Relaxed crystal structures

Ba4AgHgSiSb (P4/mmm), relaxed in r2SCAN+rVV10:
{"group": "P4/mmm", "cell": {"a": 5.786, "c": 8.203}, "sites": [["Ba", "4i", 0, 0.5, 0.2497], ["Ag", "1a", 0, 0, 0], ["Sb", "1c", 0.5, 0.5, 0], ["Si", "1b", 0, 0, 0.5], ["Hg", "1d", 0.5, 0.5, 0.5]]}

AgCuHgSiTe4 (I-4), relaxed in r2SCAN+rVV10:
{"group": "I-4", "cell": {"a": 6.269, "c": 11.892}, "sites": [["Ag", "2a", 0, 0, 0], ["Si", "2b", 0, 0, 0.5], ["Cu", "2c", 0, 0.5, 0.25], ["Hg", "2d", 0, 0.5, 0.75], ["Te", "8g", 0.248, 0.2851, 0.1233]]}
